Relaxed structures: I4/mmm Ba4Sb2O(001) on R-3m NaInSe2(10-14)

5 cells of Ba4Sb2O(001) on 4 of NaInSe2(10-14), with [120] along [4-40-1]; the film is strained by −0.2% and −4.1% in the plane and +1.5% along its normal. The learned potential PET-MAD placed the film on the substrate, for up to three pairs of terminations. DFT then relaxed up to 6 Å on each side of the interface, with the rest of the substrate held and the rest of the film rigid, and the same atoms of each slab alone.

The interface (60 Ba, 32 In, 32 Na, 15 O, 30 Sb and 64 Se atoms), relaxed in r2SCAN+rVV10:
233
Lattice="7.959 8.2879 0 -7.959 8.2879 0 0 0 64" pbc="T T F"
Se -3.973 5.413 7.774
Se 0.006 5.413 7.774
Se 3.986 5.413 7.774
Se 0.006 13.701 7.774
Na -1.984 3.137 7.987
Na 1.995 3.137 7.987
Na -1.984 11.425 7.987
Na 1.995 11.425 7.987
Se -0.001 0.827 8.102
Se -3.981 9.115 8.102
Se -0.001 9.115 8.102
Se 3.978 9.115 8.102
In -5.965 7.156 8.271
In -1.985 7.156 8.271
In 1.995 7.156 8.271
In 5.974 7.156 8.271
Na -3.979 5.081 10.806
Na 0 5.081 10.806
Na 3.98 5.081 10.806
Na 0 13.369 10.806
In 0.001 0.967 10.865
Se -5.97 7.309 10.922
Se -1.99 7.309 10.922
Se 1.989 7.309 10.922
Se 5.969 7.309 10.922
In -3.979 9.255 10.865
In 0.001 9.255 10.865
In 3.98 9.255 10.865
Se -1.989 2.865 10.971
Se 1.99 2.865 10.971
Se -1.989 11.153 10.971
Se 1.99 11.153 10.971
Se 0 0.954 13.653
Se -3.98 9.242 13.653
Se 0 9.242 13.653
Se 3.979 9.242 13.653
In -1.99 2.878 13.752
In 1.99 2.878 13.752
Na -5.969 7.022 13.752
Na -1.99 7.022 13.752
Na 1.99 7.022 13.752
Na 5.969 7.022 13.752
In -1.99 11.166 13.752
In 1.99 11.166 13.752
Se -3.98 4.801 13.851
Se 0 4.801 13.851
Se 3.98 4.801 13.851
Se 0 13.089 13.851
Se -1.99 2.865 16.521
Se 1.99 2.865 16.521
Se -1.99 11.153 16.521
Se 1.99 11.153 16.521
Na 0 0.645 16.62
In -3.98 4.789 16.62
In 0 4.789 16.62
In 3.98 4.789 16.62
Na -3.979 8.933 16.62
Na 0 8.933 16.62
Na 3.979 8.933 16.62
In 0 13.077 16.62
Se -5.969 6.712 16.719
Se -1.99 6.712 16.719
Se 1.99 6.712 16.719
Se 5.969 6.712 16.719
Se -3.98 4.776 19.389
Se 0 4.776 19.389
Se 3.979 4.776 19.389
Se 0 13.064 19.389
Na -1.99 2.556 19.488
Na 1.99 2.556 19.488
In -5.969 6.699 19.488
In -1.99 6.7 19.488
In 1.99 6.7 19.488
In 5.969 6.699 19.488
Na -1.99 10.844 19.488
Na 1.99 10.844 19.488
Se 0 0.335 19.587
Se -3.98 8.623 19.587
Se 0 8.623 19.587
Se 3.979 8.623 19.587
Se -5.969 6.687 22.257
Se -1.99 6.687 22.257
Se 1.99 6.687 22.257
Se 5.969 6.687 22.257
In 0 0.322 22.356
Na -3.979 4.466 22.356
Na 0 4.466 22.356
Na 3.979 4.466 22.356
In -3.98 8.61 22.356
In 0 8.61 22.356
In 3.98 8.61 22.356
Na 0 12.754 22.356
Se -1.99 2.246 22.455
Se 1.99 2.246 22.455
Se -1.99 10.534 22.455
Se 1.99 10.534 22.455
Se 0.013 4.262 25.136
Se 3.984 8.623 25.119
Se 3.932 12.412 25.134
Se 0.089 0.392 25.172
In -1.958 2.214 25.201
In 2.084 2.358 25.196
Se -0.08 8.585 25.16
Se -3.98 8.669 25.235
In 1.876 10.473 25.223
In -2.016 10.665 25.244
Se 3.979 4.201 25.332
Na -6.022 6.331 25.329
Na -2.094 6.399 25.252
Na 2.055 6.435 25.303
Na 6.032 6.31 25.361
Se 0.019 12.379 25.401
In -0.002 4.48 27.703
In 3.944 12.357 27.702
Se -1.899 2.332 27.945
Na 4.271 8.302 27.941
Na -0.335 8.303 28.017
Na -7.776 8.378 28.054
Se 2.068 10.387 28.124
Se 1.926 2.612 28.232
Na -4.201 8.376 28.157
Se -2.156 5.954 28.339
Se 1.904 6.351 28.326
Se -2.103 10.642 28.312
Se 2.041 14.156 28.403
Se -1.826 14.365 28.393
In 3.926 4.582 29.045
In 0.109 12.205 29.002
Ba 2.104 8.399 30.987
Ba 0.477 3.299 31.077
Ba -4.111 5.321 31.102
Ba -2.598 9.984 31.398
Ba -1.057 15.117 31.392
Sb 3.73 4.963 31.919
Sb 0.528 11.818 31.873
Sb -5.803 8.443 31.994
Sb 5.275 10.043 32.005
Sb -0.95 6.836 32.084
Ba -1.828 4.281 34.5
Ba -0.26 0.983 34.625
Ba 1.343 5.924 34.623
Ba -3.399 7.575 34.646
Ba 4.509 7.614 34.559
Ba -0.207 9.238 34.59
Ba -5.043 10.863 34.583
Ba 2.958 10.916 34.587
Ba 1.379 14.263 34.56
Ba -1.832 12.559 34.663
O -2.617 10.08 34.848
O -1.048 15.044 34.8
O -4.222 5.084 34.946
O 0.552 3.462 34.971
O 2.157 8.423 35.005
Sb 3.741 5.106 37.087
Sb -1.034 6.763 37.087
Sb -5.81 8.421 37.087
Sb 5.333 10.078 37.087
Sb 0.557 11.736 37.087
Ba 0.556 3.447 37.703
Ba -4.219 5.104 37.703
Ba 2.148 8.419 37.703
Ba -2.627 10.077 37.703
Ba -1.036 15.05 37.703
Ba 3.738 5.105 40.609
Ba -1.038 6.763 40.609
Ba -5.813 8.42 40.609
Ba 5.329 10.078 40.609
Ba 0.554 11.735 40.609
Sb 0.556 3.445 41.226
Sb -4.219 5.102 41.226
Sb 2.148 8.418 41.226
Sb -2.627 10.075 41.226
Sb -1.035 15.048 41.226
Ba -0.242 0.961 43.785
Ba -1.832 4.275 43.783
O 3.738 5.105 43.782
Ba 1.35 5.934 43.785
O -1.037 6.762 43.782
Ba -3.425 7.591 43.785
Ba 4.535 7.59 43.783
O -5.812 8.42 43.782
Ba -0.24 9.248 43.783
O 5.33 10.077 43.782
Ba -5.016 10.905 43.783
Ba 2.942 10.906 43.785
O 0.555 11.735 43.782
Ba -1.834 12.564 43.785
Ba 1.351 14.22 43.783
Sb 0.557 3.448 46.341
Sb -4.218 5.106 46.341
Sb 2.149 8.421 46.341
Sb -2.626 10.078 46.341
Sb -1.034 15.051 46.341
Ba 3.74 5.104 46.957
Ba -1.036 6.762 46.957
Ba -5.811 8.419 46.957
Ba 5.332 10.077 46.957
Ba 0.556 11.735 46.957
Ba 0.554 3.447 49.863
Ba -4.221 5.105 49.863
Ba 2.146 8.42 49.863
Ba -2.63 10.078 49.863
Ba -1.038 15.05 49.863
Sb 3.74 5.102 50.48
Sb -1.035 6.76 50.48
Sb -5.811 8.418 50.48
Sb 5.332 10.075 50.48
Sb 0.557 11.733 50.48
Ba -1.832 4.28 53.139
Ba 4.536 7.595 53.139
Ba -0.24 9.252 53.139
Ba -5.015 10.91 53.139
Ba 1.352 14.225 53.139
Ba -0.242 0.961 53.19
Ba 1.35 5.934 53.19
Ba -3.426 7.591 53.19
Ba 2.941 10.906 53.19
Ba -1.834 12.564 53.19
O 0.56 3.453 53.576
O -4.215 5.11 53.576
O 2.152 8.425 53.576
O -2.623 10.083 53.576
O -1.031 15.056 53.576
Sb 3.741 5.109 55.624
Sb -1.034 6.766 55.624
Sb -5.81 8.424 55.624
Sb 5.333 10.081 55.624
Sb 0.557 11.739 55.624
Ba 0.559 3.45 56.218
Ba -4.217 5.107 56.218
Ba 2.15 8.423 56.218
Ba -2.625 10.08 56.218
Ba -1.033 15.053 56.218

The strained slab of I4/mmm Ba4Sb2O(001) alone (60 Ba, 15 O and 30 Sb atoms), relaxed in r2SCAN+rVV10:
105
Lattice="7.959 8.2879 0 -7.959 8.2879 0 0 0 38.4" pbc="T T F"
Ba 0.562 3.435 6.778
Ba -4.214 5.093 6.778
Ba 2.154 8.407 6.778
Ba -2.622 10.065 6.778
Ba -1.032 15.039 6.778
Sb 3.745 5.093 7.337
Sb -1.03 6.75 7.337
Sb -5.806 8.408 7.337
Sb 5.337 10.065 7.337
Sb 0.561 11.723 7.337
O 0.562 3.435 9.404
O -4.214 5.093 9.404
O 2.154 8.408 9.405
O -2.622 10.065 9.404
O -1.031 15.039 9.404
Ba -0.236 0.948 9.775
Ba -1.827 4.263 9.834
Ba 1.357 5.92 9.775
Ba -3.419 7.578 9.776
Ba 4.539 7.579 9.837
Ba -0.235 9.236 9.834
Ba -5.01 10.893 9.834
Ba 2.948 10.894 9.775
Ba -1.827 12.552 9.775
Ba 1.356 14.209 9.832
Sb 3.745 5.09 12.505
Sb -1.031 6.748 12.505
Sb -5.806 8.405 12.505
Sb 5.337 10.063 12.505
Sb 0.561 11.72 12.505
Ba 0.56 3.432 13.121
Ba -4.215 5.089 13.121
Ba 2.152 8.404 13.121
Ba -2.624 10.062 13.121
Ba -1.032 15.035 13.121
Ba 3.742 5.09 16.026
Ba -1.034 6.747 16.026
Ba -5.809 8.405 16.026
Ba 5.333 10.062 16.026
Ba 0.558 11.72 16.026
Sb 0.56 3.429 16.643
Sb -4.215 5.087 16.643
Sb 2.152 8.402 16.643
Sb -2.623 10.06 16.643
Sb -1.032 15.033 16.643
Ba -0.238 0.946 19.202
Ba -1.828 4.26 19.2
O 3.742 5.089 19.199
Ba 1.354 5.918 19.202
O -1.033 6.747 19.199
Ba -3.422 7.576 19.202
Ba 4.539 7.575 19.2
O -5.809 8.404 19.199
Ba -0.236 9.232 19.2
O 5.334 10.062 19.199
Ba -5.012 10.89 19.2
Ba 2.946 10.891 19.202
O 0.558 11.72 19.199
Ba -1.83 12.549 19.202
Ba 1.355 14.205 19.2
Sb 0.561 3.433 21.758
Sb -4.214 5.09 21.758
Sb 2.153 8.405 21.758
Sb -2.622 10.063 21.758
Sb -1.031 15.036 21.758
Ba 3.743 5.089 22.374
Ba -1.032 6.747 22.374
Ba -5.807 8.404 22.374
Ba 5.335 10.062 22.374
Ba 0.56 11.719 22.374
Ba 0.558 3.432 25.28
Ba -4.218 5.09 25.28
Ba 2.15 8.405 25.28
Ba -2.626 10.062 25.28
Ba -1.034 15.035 25.28
Sb 3.744 5.087 25.897
Sb -1.032 6.745 25.897
Sb -5.807 8.402 25.897
Sb 5.336 10.06 25.897
Sb 0.56 11.717 25.897
Ba -0.238 0.945 28.608
Ba -1.828 4.264 28.556
Ba 1.353 5.918 28.608
Ba -3.422 7.576 28.608
Ba 4.539 7.58 28.556
Ba -0.236 9.237 28.556
Ba -5.011 10.895 28.556
Ba 2.945 10.891 28.608
Ba -1.83 12.549 28.608
Ba 1.356 14.21 28.556
O 0.564 3.437 28.994
O -4.211 5.095 28.994
O 2.156 8.41 28.994
O -2.619 10.068 28.994
O -1.028 15.04 28.994
Sb 3.745 5.093 31.041
Sb -1.03 6.751 31.041
Sb -5.806 8.409 31.041
Sb 5.337 10.066 31.041
Sb 0.561 11.724 31.041
Ba 0.563 3.435 31.636
Ba -4.213 5.092 31.636
Ba 2.154 8.407 31.636
Ba -2.621 10.065 31.636
Ba -1.029 15.038 31.636
